Relaxed structures from a DFT study of Re on W's site at the coherent twin boundary on (112) in W (Im-3m)

They can include metastable forms and reference structures, such as a clean host or a free molecule. Learned potentials proposed many of the starting structures, and made any amorphous part.

A guest at one site (ReW167), relaxed in r2SCAN with the slip held:
168
Lattice="0 -8.9631 0 8.2331 4.4815 0 0 0 36.4246" pbc="T T T"
W 0.916 -6.722 1.214
W 3.66 -6.722 1.215
W 0.916 -2.241 1.214
W 3.66 -2.241 1.214
W 6.405 -2.241 1.215
W 6.405 2.241 1.214
W 0.004 -4.481 2.51
W 2.748 -4.482 2.51
W 5.492 -4.482 2.51
W 0.004 0 2.51
W 2.748 0 2.51
W 5.492 0 2.51
W 1.836 -6.722 3.809
W 1.837 -2.241 3.806
W 4.582 -2.241 3.805
W 7.324 -2.241 3.804
W 4.582 2.241 3.807
W 7.326 2.241 3.806
W 0.926 -4.483 5.095
W 3.669 -4.481 5.095
W 6.417 -4.48 5.093
W 0.926 0.002 5.095
W 3.669 0 5.095
W 6.417 -0.002 5.093
W 0.005 -6.722 6.403
W 2.746 -6.722 6.393
W 0.004 -2.241 6.393
W 2.746 -2.241 6.389
W 5.493 -2.241 6.394
W 5.491 2.241 6.394
W 1.832 -4.49 7.66
W 4.579 -4.482 7.654
W 7.326 -4.483 7.657
W 1.832 0.009 7.66
W 4.579 0 7.654
W 7.326 0.001 7.657
Re 0.9 -6.722 9.022
W 3.639 -6.722 9.022
W 0.907 -2.241 9.022
W 3.649 -2.241 9.022
W 6.4 -2.241 9.022
W 6.388 2.241 9.022
W 1.832 -4.49 10.385
W 4.579 -4.482 10.39
W 7.326 -4.483 10.388
W 1.832 0.009 10.385
W 4.579 0 10.39
W 7.326 0.001 10.388
W 0.005 -6.722 11.642
W 2.746 -6.722 11.652
W 0.004 -2.241 11.652
W 2.746 -2.241 11.656
W 5.493 -2.241 11.65
W 5.491 2.241 11.651
W 0.926 -4.483 12.95
W 3.669 -4.481 12.95
W 0.926 0.002 12.95
W 3.669 0 12.95
W 6.417 -4.48 12.952
W 6.417 -0.002 12.952
W 1.836 -6.722 14.236
W 1.837 -2.241 14.239
W 4.582 -2.241 14.24
W 7.324 -2.241 14.241
W 4.582 2.241 14.237
W 7.326 2.241 14.239
W 0.004 -4.481 15.535
W 2.748 -4.482 15.535
W 5.492 -4.482 15.535
W 0.004 0 15.535
W 2.748 0 15.535
W 5.492 0 15.535
W 0.916 -6.722 16.831
W 3.66 -6.722 16.83
W 0.916 -2.241 16.831
W 3.66 -2.241 16.831
W 6.405 -2.241 16.83
W 6.405 2.241 16.83
W 1.829 -4.481 18.125
W 4.574 -4.481 18.125
W 7.318 -4.482 18.125
W 1.829 0 18.125
W 4.574 0 18.125
W 7.318 0 18.125
W 2.743 -6.722 19.42
W 2.743 -2.241 19.42
W 5.487 -2.241 19.42
W 8.231 -2.241 19.42
W 5.487 2.241 19.42
W 8.231 2.241 19.42
W 0.911 -4.482 20.716
W 3.655 -4.482 20.716
W 6.399 -4.482 20.716
W 0.911 0 20.716
W 3.655 0 20.716
W 6.399 0 20.716
W 1.822 -6.722 22.012
W 1.822 -2.241 22.012
W 4.567 -2.241 22.012
W 7.311 -2.241 22.012
W 4.567 2.241 22.012
W 7.311 2.241 22.012
W 2.733 -4.481 23.3
W 5.477 -4.482 23.299
W 8.222 -4.482 23.299
W 2.733 0 23.3
W 5.477 0 23.299
W 8.222 0 23.299
W 0.915 -6.722 24.6
W 3.659 -6.722 24.6
W 0.915 -2.241 24.6
W 3.659 -2.241 24.6
W 6.403 -2.241 24.6
W 6.403 2.241 24.6
W 1.823 -4.482 25.864
W 4.567 -4.482 25.864
W 7.312 -4.482 25.864
W 1.823 0 25.864
W 4.567 0 25.864
W 7.312 0 25.864
W 0.012 -6.722 27.235
W 2.756 -6.722 27.235
W 0.012 -2.241 27.235
W 2.756 -2.241 27.235
W 5.501 -2.241 27.235
W 5.501 2.241 27.235
W 1.823 -4.482 28.605
W 4.567 -4.482 28.605
W 7.312 -4.482 28.605
W 1.823 0 28.605
W 4.567 0 28.605
W 7.312 0 28.605
W 0.915 -6.722 29.87
W 3.659 -6.722 29.87
W 0.915 -2.241 29.87
W 3.659 -2.241 29.87
W 6.403 -2.241 29.87
W 6.403 2.241 29.869
W 2.733 -4.481 31.17
W 5.477 -4.482 31.17
W 8.222 -4.482 31.17
W 2.733 0 31.17
W 5.477 0 31.17
W 8.222 0 31.17
W 1.822 -6.722 32.457
W 1.822 -2.241 32.457
W 4.567 -2.241 32.457
W 7.311 -2.241 32.457
W 4.567 2.241 32.457
W 7.311 2.241 32.457
W 0.911 -4.482 33.754
W 3.655 -4.482 33.754
W 6.399 -4.482 33.754
W 0.911 0 33.754
W 3.655 0 33.754
W 6.399 0 33.754
W 2.743 -6.722 35.049
W 2.743 -2.241 35.049
W 5.487 -2.241 35.049
W 8.231 -2.241 35.049
W 5.487 2.241 35.049
W 8.231 2.241 35.049
W 1.829 -4.481 36.344
W 4.574 -4.481 36.344
W 7.318 -4.482 36.344
W 1.829 0 36.344
W 4.574 0 36.344
W 7.318 0 36.344

A guest at one site (ReW167), relaxed in r2SCAN with the slip held:
168
Lattice="0 -8.9631 0 8.2331 4.4815 0 0 0 36.4246" pbc="T T T"
W 0.916 -6.722 1.214
W 3.66 -6.722 1.215
W 0.916 -2.241 1.214
W 3.66 -2.241 1.215
W 6.404 -2.241 1.214
W 6.404 2.241 1.214
W 0.004 -4.482 2.51
W 2.749 -4.482 2.509
W 5.494 -4.482 2.509
W 0.003 0 2.507
W 2.748 0 2.512
W 5.493 0 2.512
W 1.838 -6.724 3.807
W 1.838 -2.239 3.807
W 4.582 -2.241 3.808
W 7.328 -2.241 3.807
W 4.582 2.241 3.808
W 7.328 2.241 3.807
W 0.93 -4.482 5.094
W 3.674 -4.482 5.089
W 6.419 -4.482 5.095
W 0.929 0 5.092
W 3.671 0 5.092
W 6.418 0 5.097
W 0.006 -6.728 6.393
W 2.746 -6.725 6.395
W 0.006 -2.235 6.393
W 2.746 -2.238 6.395
W 5.492 -2.24 6.393
W 5.492 2.24 6.393
Re 1.845 0 7.629
W 1.835 -4.482 7.65
W 4.579 -4.482 7.657
W 7.335 -4.482 7.659
W 4.572 0 7.658
W 7.33 0 7.66
W 0.9 -6.733 9.02
W 3.646 -6.731 9.016
W 0.9 -2.23 9.02
W 3.646 -2.232 9.016
W 6.392 -2.243 9.022
W 6.392 2.243 9.022
W 1.836 -4.482 10.385
W 4.574 -4.482 10.391
W 7.317 -4.482 10.398
W 1.831 0 10.355
W 4.587 0 10.394
W 7.324 0 10.391
W 0.003 -6.724 11.649
W 2.743 -6.727 11.65
W 0.003 -2.239 11.649
W 2.743 -2.236 11.65
W 5.487 -2.241 11.655
W 5.487 2.241 11.655
W 3.665 0 12.949
W 0.927 -4.482 12.951
W 3.668 -4.482 12.953
W 6.413 -4.482 12.954
W 0.925 0 12.952
W 6.416 0 12.953
W 1.836 -6.723 14.238
W 1.836 -2.24 14.238
W 4.58 -2.241 14.239
W 7.325 -2.24 14.24
W 4.58 2.241 14.239
W 7.325 2.24 14.24
W 0.004 -4.482 15.536
W 2.748 -4.482 15.535
W 5.492 -4.482 15.536
W 0.003 0 15.534
W 2.748 0 15.535
W 5.491 0 15.535
W 0.916 -6.722 16.831
W 3.66 -6.722 16.831
W 0.916 -2.241 16.831
W 3.66 -2.241 16.831
W 6.405 -2.241 16.83
W 6.405 2.241 16.83
W 1.829 -4.482 18.126
W 4.574 -4.482 18.126
W 7.318 -4.482 18.126
W 1.829 0 18.125
W 4.574 0 18.126
W 7.318 0 18.126
W 2.743 -6.722 19.421
W 2.743 -2.241 19.421
W 5.487 -2.241 19.421
W 8.232 -2.241 19.421
W 5.487 2.241 19.421
W 8.232 2.241 19.421
W 0.911 -4.482 20.716
W 3.656 -4.482 20.716
W 6.4 -4.482 20.716
W 0.911 0 20.717
W 3.656 0 20.716
W 6.4 0 20.716
W 1.823 -6.722 22.013
W 1.823 -2.241 22.013
W 4.568 -2.241 22.013
W 7.312 -2.241 22.013
W 4.568 2.241 22.013
W 7.312 2.241 22.013
W 2.734 -4.482 23.3
W 5.479 -4.482 23.3
W 8.223 -4.482 23.3
W 2.735 0 23.3
W 5.479 0 23.3
W 8.223 0 23.3
W 0.916 -6.722 24.6
W 3.661 -6.722 24.6
W 0.916 -2.241 24.6
W 3.661 -2.241 24.6
W 6.405 -2.241 24.6
W 6.405 2.241 24.6
W 1.825 -4.482 25.865
W 4.57 -4.482 25.865
W 7.314 -4.482 25.865
W 1.825 0 25.865
W 4.57 0 25.865
W 7.314 0 25.864
W 0.013 -6.722 27.235
W 2.758 -6.722 27.235
W 0.013 -2.241 27.235
W 2.758 -2.241 27.235
W 5.502 -2.241 27.235
W 5.502 2.241 27.235
W 1.822 -4.482 28.606
W 4.566 -4.482 28.606
W 7.311 -4.482 28.605
W 1.822 0 28.606
W 4.566 0 28.606
W 7.311 0 28.605
W 0.914 -6.722 29.87
W 3.658 -6.722 29.87
W 0.914 -2.241 29.87
W 3.658 -2.241 29.87
W 6.402 -2.241 29.87
W 6.402 2.241 29.87
W 2.731 -4.482 31.17
W 5.476 -4.482 31.17
W 8.22 -4.482 31.17
W 2.731 0 31.17
W 5.476 0 31.17
W 8.22 0 31.17
W 1.821 -6.722 32.458
W 1.821 -2.241 32.458
W 4.565 -2.241 32.457
W 7.31 -2.241 32.458
W 4.565 2.241 32.457
W 7.31 2.241 32.458
W 0.909 -4.482 33.754
W 3.654 -4.482 33.754
W 6.398 -4.482 33.754
W 0.909 0 33.754
W 3.654 0 33.754
W 6.398 0 33.754
W 2.741 -6.722 35.049
W 2.741 -2.241 35.049
W 5.486 -2.241 35.05
W 8.23 -2.241 35.049
W 5.486 2.241 35.05
W 8.23 2.241 35.049
W 1.828 -4.482 36.344
W 4.572 -4.482 36.344
W 7.317 -4.482 36.344
W 1.828 0 36.343
W 4.573 0 36.345
W 7.317 0 36.345

A guest at one site (ReW167), relaxed in r2SCAN with the slip held:
168
Lattice="0 -8.9631 0 8.2331 4.4815 0 0 0 36.4246" pbc="T T T"
W 0.915 -6.722 1.216
W 3.659 -6.722 1.216
W 0.916 -2.241 1.213
W 3.66 -2.241 1.213
W 6.404 -2.241 1.213
W 6.405 2.241 1.214
W 0.004 -4.484 2.511
W 2.748 -4.482 2.511
W 5.494 -4.481 2.509
W 0.004 0.002 2.511
W 2.748 0 2.511
W 5.494 -0.001 2.509
W 1.834 -6.722 3.81
W 1.839 -2.241 3.803
W 4.585 -2.241 3.806
W 7.328 -2.241 3.809
W 4.585 2.241 3.809
W 7.329 2.241 3.806
W 0.927 -4.484 5.093
W 3.672 -4.483 5.092
W 6.421 -4.477 5.092
W 0.927 0.003 5.093
W 3.672 0.001 5.092
W 6.421 -0.005 5.092
Re 0.007 -6.722 6.392
W 2.744 -6.722 6.389
W 0.002 -2.241 6.389
W 2.743 -2.241 6.389
W 5.495 -2.241 6.389
W 5.496 2.241 6.393
W 1.833 -4.486 7.648
W 7.33 -4.475 7.649
W 1.833 0.004 7.648
W 7.33 -0.007 7.649
W 4.583 -4.48 7.65
W 4.583 -0.001 7.65
W 0.903 -6.722 9.017
W 3.646 -6.722 9.019
W 0.901 -2.241 9.017
W 3.645 -2.241 9.017
W 6.392 -2.241 9.016
W 6.39 2.241 9.023
W 1.834 -4.485 10.385
W 4.579 -4.481 10.389
W 7.322 -4.482 10.385
W 1.834 0.003 10.385
W 4.579 0 10.389
W 7.322 0.001 10.385
W -0.001 -6.722 11.648
W 2.744 -6.722 11.654
W 0.001 -2.241 11.652
W 2.744 -2.241 11.652
W 5.488 -2.241 11.652
W 5.488 2.241 11.655
W 0.924 -4.482 12.952
W 3.669 -4.481 12.952
W 6.414 -4.481 12.952
W 0.924 0 12.952
W 3.669 0 12.952
W 6.414 0 12.952
W 1.836 -6.722 14.239
W 1.836 -2.241 14.239
W 4.581 -2.241 14.24
W 7.325 -2.241 14.24
W 4.581 2.241 14.24
W 7.326 2.241 14.24
W 0.004 -4.482 15.535
W 2.748 -4.481 15.536
W 5.492 -4.482 15.535
W 0.004 0 15.535
W 2.748 0 15.536
W 5.492 0 15.535
W 0.916 -6.722 16.831
W 3.661 -6.722 16.831
W 0.916 -2.241 16.831
W 3.661 -2.241 16.831
W 6.405 -2.241 16.831
W 6.405 2.241 16.831
W 1.83 -4.482 18.126
W 4.574 -4.482 18.126
W 7.318 -4.481 18.126
W 1.83 0 18.126
W 4.574 0 18.126
W 7.318 0 18.126
W 2.743 -6.722 19.421
W 2.743 -2.241 19.421
W 5.488 -2.241 19.421
W 8.232 -2.241 19.421
W 5.488 2.241 19.422
W 8.232 2.241 19.422
W 0.911 -4.481 20.717
W 3.656 -4.482 20.717
W 6.4 -4.482 20.717
W 0.911 0 20.717
W 3.656 0 20.717
W 6.4 0 20.717
W 1.823 -6.722 22.013
W 1.823 -2.241 22.013
W 4.567 -2.241 22.013
W 7.312 -2.241 22.013
W 4.568 2.241 22.013
W 7.312 2.241 22.013
W 2.734 -4.482 23.3
W 5.478 -4.481 23.3
W 8.223 -4.482 23.3
W 2.734 0 23.3
W 5.478 0 23.3
W 8.223 0 23.3
W 0.916 -6.722 24.601
W 3.66 -6.722 24.601
W 0.916 -2.241 24.601
W 3.66 -2.241 24.601
W 6.404 -2.241 24.601
W 6.405 2.241 24.601
W 1.824 -4.481 25.865
W 4.569 -4.482 25.865
W 7.313 -4.482 25.865
W 1.824 0 25.865
W 4.569 0 25.865
W 7.313 0 25.865
W 0.013 -6.722 27.236
W 2.757 -6.722 27.235
W 0.013 -2.241 27.236
W 2.757 -2.241 27.236
W 5.502 -2.241 27.236
W 5.502 2.241 27.235
W 1.822 -4.481 28.606
W 4.567 -4.482 28.606
W 7.311 -4.482 28.606
W 1.822 0 28.606
W 4.567 0 28.606
W 7.311 0 28.606
W 0.914 -6.722 29.87
W 3.658 -6.722 29.87
W 0.914 -2.241 29.87
W 3.658 -2.241 29.87
W 6.402 -2.241 29.87
W 6.402 2.241 29.87
W 2.732 -4.482 31.17
W 5.476 -4.482 31.171
W 8.22 -4.481 31.17
W 2.732 0 31.17
W 5.476 0 31.171
W 8.22 0 31.17
W 1.821 -6.722 32.458
W 1.821 -2.241 32.458
W 4.565 -2.241 32.458
W 7.31 -2.241 32.458
W 4.565 2.241 32.458
W 7.309 2.241 32.458
W 0.909 -4.481 33.754
W 3.654 -4.481 33.754
W 6.398 -4.482 33.754
W 0.909 0 33.754
W 3.654 0 33.754
W 6.398 0 33.754
W 2.741 -2.241 35.049
W 5.486 -2.241 35.049
W 8.23 -2.241 35.049
W 5.486 2.241 35.05
W 8.23 2.241 35.049
W 2.741 -6.722 35.05
W 1.828 -4.482 36.344
W 4.572 -4.481 36.344
W 7.317 -4.482 36.344
W 1.828 0 36.344
W 4.572 0 36.344
W 7.317 0 36.344

A guest at one site (ReW167), relaxed in r2SCAN with the slip held:
168
Lattice="0 -8.9631 0 8.2331 4.4815 0 0 0 36.4246" pbc="T T T"
Re 0.916 -6.722 1.211
W 3.656 -6.722 1.211
W 0.916 -2.241 1.21
W 3.658 -2.241 1.209
W 6.409 -2.241 1.21
W 6.408 2.241 1.212
W 0.006 -8.958 2.503
W 0.006 -4.486 2.503
W 2.744 -4.486 2.502
W 5.494 -4.481 2.503
W 2.744 0.004 2.502
W 5.494 -0.001 2.503
W 1.835 -6.722 3.796
W 1.834 -2.241 3.798
W 4.579 -2.241 3.796
W 7.328 -2.241 3.795
W 4.578 2.241 3.798
W 7.325 2.241 3.801
W 0.926 -4.483 5.084
W 3.669 -4.482 5.085
W 6.415 -4.481 5.084
W 0.926 0.002 5.084
W 3.669 0.001 5.085
W 6.415 0 5.084
W 0.001 -6.722 6.384
W 2.744 -6.722 6.387
W 0 -2.241 6.386
W 2.744 -2.241 6.384
W 5.49 -2.241 6.383
W 5.488 2.241 6.386
W 1.836 -4.481 7.649
W 4.58 -4.481 7.649
W 7.325 -4.481 7.649
W 1.836 0 7.649
W 4.58 0 7.649
W 7.325 0 7.649
W 0.902 -6.722 9.02
W 3.646 -6.722 9.018
W 0.903 -2.241 9.02
W 3.647 -2.241 9.019
W 6.391 -2.241 9.019
W 6.392 2.241 9.019
W 1.836 -4.481 10.389
W 4.58 -4.481 10.389
W 7.324 -4.481 10.389
W 1.836 0 10.389
W 4.58 0 10.389
W 7.324 0 10.389
W 0 -6.722 11.654
W 2.744 -6.722 11.654
W 0 -2.241 11.654
W 2.744 -2.241 11.654
W 5.489 -2.241 11.654
W 5.489 2.241 11.654
W 0.926 -4.482 12.954
W 3.67 -4.482 12.954
W 6.414 -4.482 12.954
W 0.926 0 12.954
W 3.67 0 12.954
W 6.414 0 12.954
W 1.837 -6.722 14.241
W 1.837 -2.241 14.241
W 4.581 -2.241 14.241
W 7.325 -2.241 14.241
W 4.581 2.241 14.241
W 7.325 2.241 14.241
W 0.004 -4.482 15.538
W 2.748 -4.482 15.537
W 5.492 -4.482 15.537
W 0.004 0 15.538
W 2.748 0 15.537
W 5.492 0 15.537
W 0.916 -6.722 16.833
W 3.661 -6.722 16.833
W 0.916 -2.241 16.833
W 3.661 -2.241 16.833
W 6.405 -2.241 16.833
W 6.405 2.241 16.833
W 1.829 -4.482 18.128
W 4.574 -4.482 18.128
W 7.318 -4.482 18.128
W 1.829 0 18.128
W 4.574 0 18.128
W 7.318 0 18.128
W 2.743 -6.722 19.423
W 2.743 -2.241 19.423
W 5.487 -2.241 19.423
W 8.232 -2.241 19.423
W 5.487 2.241 19.423
W 8.232 2.241 19.423
W 0.911 -4.482 20.719
W 3.655 -4.482 20.719
W 6.4 -4.482 20.719
W 0.911 0 20.719
W 3.655 0 20.719
W 6.4 0 20.719
W 1.823 -6.722 22.015
W 1.822 -2.241 22.015
W 4.567 -2.241 22.015
W 7.311 -2.241 22.015
W 4.567 2.241 22.015
W 7.311 2.241 22.015
W 2.734 -4.482 23.302
W 5.478 -4.482 23.302
W 8.222 -4.482 23.302
W 2.734 0 23.302
W 5.478 0 23.302
W 8.222 0 23.302
W 0.915 -6.722 24.602
W 3.659 -6.722 24.602
W 0.915 -2.241 24.602
W 3.66 -2.241 24.602
W 6.404 -2.241 24.602
W 6.404 2.241 24.602
W 1.824 -4.482 25.867
W 4.568 -4.482 25.867
W 7.312 -4.481 25.867
W 1.824 0 25.867
W 4.568 0 25.867
W 7.312 0 25.867
W 0.012 -6.722 27.237
W 2.757 -6.722 27.237
W 0.012 -2.241 27.237
W 2.756 -2.241 27.237
W 5.501 -2.241 27.237
W 5.501 2.241 27.237
W 1.823 -4.481 28.608
W 4.567 -4.481 28.608
W 7.311 -4.482 28.607
W 1.823 0 28.608
W 4.567 0 28.608
W 7.311 0 28.607
W 0.915 -6.722 29.871
W 3.659 -6.722 29.872
W 0.914 -2.241 29.871
W 3.659 -2.241 29.871
W 6.404 -2.241 29.872
W 6.403 2.241 29.872
W 2.733 -4.482 31.172
W 5.477 -4.481 31.172
W 8.222 -4.482 31.171
W 2.733 0 31.172
W 5.477 0 31.172
W 8.222 0 31.171
W 1.822 -6.722 32.46
W 1.823 -2.241 32.458
W 4.567 -2.241 32.458
W 7.311 -2.241 32.457
W 4.566 2.241 32.461
W 7.311 2.241 32.459
W 0.911 -4.483 33.756
W 3.655 -4.482 33.756
W 6.401 -4.481 33.755
W 0.911 0.002 33.756
W 3.655 0 33.756
W 6.401 -0.001 33.755
W 0.002 -2.241 35.05
W 2.744 -2.241 35.047
W 5.49 -2.241 35.05
W 0.001 -6.722 35.053
W 2.74 -6.722 35.053
W 5.49 2.241 35.052
W 1.828 -4.486 36.344
W 4.573 -4.482 36.343
W 7.323 -4.478 36.344
W 1.828 0.004 36.344
W 4.573 0.001 36.343
W 7.323 -0.004 36.344

A guest at one site (ReW167), relaxed in r2SCAN with the slip held:
168
Lattice="0 -8.9631 0 8.2331 4.4815 0 0 0 36.4246" pbc="T T T"
W 0.917 -6.727 1.207
W 3.656 -6.726 1.207
W 0.917 -2.236 1.207
W 3.656 -2.237 1.207
W 6.406 -2.241 1.208
W 6.406 2.241 1.208
W 0.003 -4.482 2.505
W 2.745 -4.482 2.502
W 5.49 -4.482 2.5
W 0.006 0 2.499
W 2.746 0 2.499
W 5.489 0 2.502
W 1.836 -6.724 3.797
W 1.836 -2.239 3.797
W 4.579 -2.24 3.798
W 7.326 -2.241 3.797
W 4.579 2.24 3.798
W 7.326 2.241 3.797
W 0.926 -4.482 5.086
W 3.67 -4.482 5.085
W 6.415 -4.482 5.083
W 0.926 0 5.084
W 3.67 0 5.087
W 6.414 0 5.086
W 0 -6.722 6.385
W 2.744 -6.722 6.385
W 0 -2.241 6.385
W 2.744 -2.241 6.385
W 5.489 -2.241 6.385
W 5.489 2.241 6.385
W 1.837 -4.482 7.65
W 4.58 -4.482 7.649
W 7.325 -4.482 7.649
W 1.835 0 7.65
W 4.581 0 7.649
W 7.326 0 7.649
W 0.902 -6.722 9.019
W 3.647 -6.722 9.02
W 0.902 -2.241 9.019
W 3.647 -2.241 9.02
W 6.391 -2.241 9.019
W 6.391 2.241 9.019
W 1.836 -4.482 10.39
W 4.58 -4.482 10.389
W 7.325 -4.482 10.39
W 1.836 0 10.389
W 4.58 0 10.39
W 7.324 0 10.39
W 0 -6.722 11.654
W 2.744 -6.722 11.654
W 0 -2.241 11.654
W 2.744 -2.241 11.654
W 5.489 -2.241 11.654
W 5.489 2.241 11.654
W 0.926 -4.482 12.954
W 3.67 -4.482 12.954
W 6.414 -4.482 12.954
W 0.926 0 12.954
W 3.67 0 12.954
W 6.414 0 12.954
W 1.837 -6.722 14.242
W 1.837 -2.241 14.242
W 4.581 -2.241 14.242
W 7.325 -2.241 14.242
W 4.581 2.241 14.242
W 7.325 2.241 14.242
W 0.004 -4.482 15.538
W 2.748 -4.482 15.538
W 5.493 -4.482 15.538
W 0.004 0 15.538
W 2.748 0 15.538
W 5.493 0 15.538
W 0.916 -6.722 16.833
W 3.661 -6.722 16.833
W 0.916 -2.241 16.833
W 3.661 -2.241 16.833
W 6.405 -2.241 16.833
W 6.405 2.241 16.833
W 1.83 -4.482 18.128
W 4.574 -4.482 18.128
W 7.318 -4.482 18.128
W 1.83 0 18.128
W 4.574 0 18.128
W 7.318 0 18.129
W 2.743 -6.722 19.424
W 2.743 -2.241 19.424
W 5.487 -2.241 19.424
W 8.232 -2.241 19.424
W 5.487 2.241 19.424
W 8.232 2.241 19.424
W 0.911 -4.482 20.719
W 3.655 -4.482 20.719
W 6.4 -4.482 20.719
W 0.911 0 20.719
W 3.655 0 20.719
W 6.4 0 20.719
W 1.823 -6.722 22.015
W 1.823 -2.241 22.015
W 4.567 -2.241 22.015
W 7.311 -2.241 22.015
W 4.567 2.241 22.015
W 7.311 2.241 22.015
W 2.734 -4.482 23.303
W 5.478 -4.482 23.303
W 8.222 -4.482 23.303
W 2.733 0 23.303
W 5.478 0 23.303
W 8.222 0 23.303
W 0.915 -6.722 24.603
W 3.659 -6.722 24.603
W 0.915 -2.241 24.603
W 3.659 -2.241 24.603
W 6.404 -2.241 24.603
W 6.404 2.241 24.603
W 1.824 -4.482 25.867
W 4.568 -4.482 25.867
W 7.312 -4.482 25.867
W 1.823 0 25.867
W 4.568 0 25.867
W 7.312 0 25.868
W 0.012 -6.722 27.237
W 2.757 -6.722 27.238
W 0.012 -2.241 27.237
W 2.757 -2.241 27.238
W 5.501 -2.241 27.238
W 5.501 2.241 27.238
W 1.823 -4.482 28.607
W 4.566 -4.482 28.608
W 7.312 -4.482 28.608
W 1.824 0 28.607
W 4.567 0 28.608
W 7.312 0 28.608
W 0.915 -6.722 29.872
W 3.659 -6.722 29.872
W 0.915 -2.241 29.872
W 3.659 -2.241 29.872
W 6.403 -2.241 29.872
W 6.403 2.241 29.872
W 2.734 -4.482 31.171
W 5.478 -4.482 31.171
W 8.222 -4.482 31.17
W 2.733 0 31.173
W 5.477 0 31.174
W 8.222 0 31.172
W 1.823 -6.724 32.46
W 1.823 -2.239 32.46
W 4.567 -2.24 32.46
W 7.313 -2.242 32.459
W 4.567 2.24 32.46
W 7.313 2.242 32.459
W 0.914 -4.482 33.755
W 3.656 -4.482 33.752
W 6.403 -4.482 33.755
W 0.913 0 33.758
W 3.653 0 33.758
W 6.402 0 33.757
W 5.486 -2.24 35.049
W 5.486 2.24 35.049
W 0.003 -6.726 35.05
W 2.742 -6.727 35.05
W 0.003 -2.237 35.05
W 2.742 -2.236 35.05
W 1.83 -4.482 36.341
W 4.571 -4.482 36.339
W 7.322 -4.482 36.34
Re 1.83 0 36.341
W 4.57 0 36.341
W 7.321 0 36.342
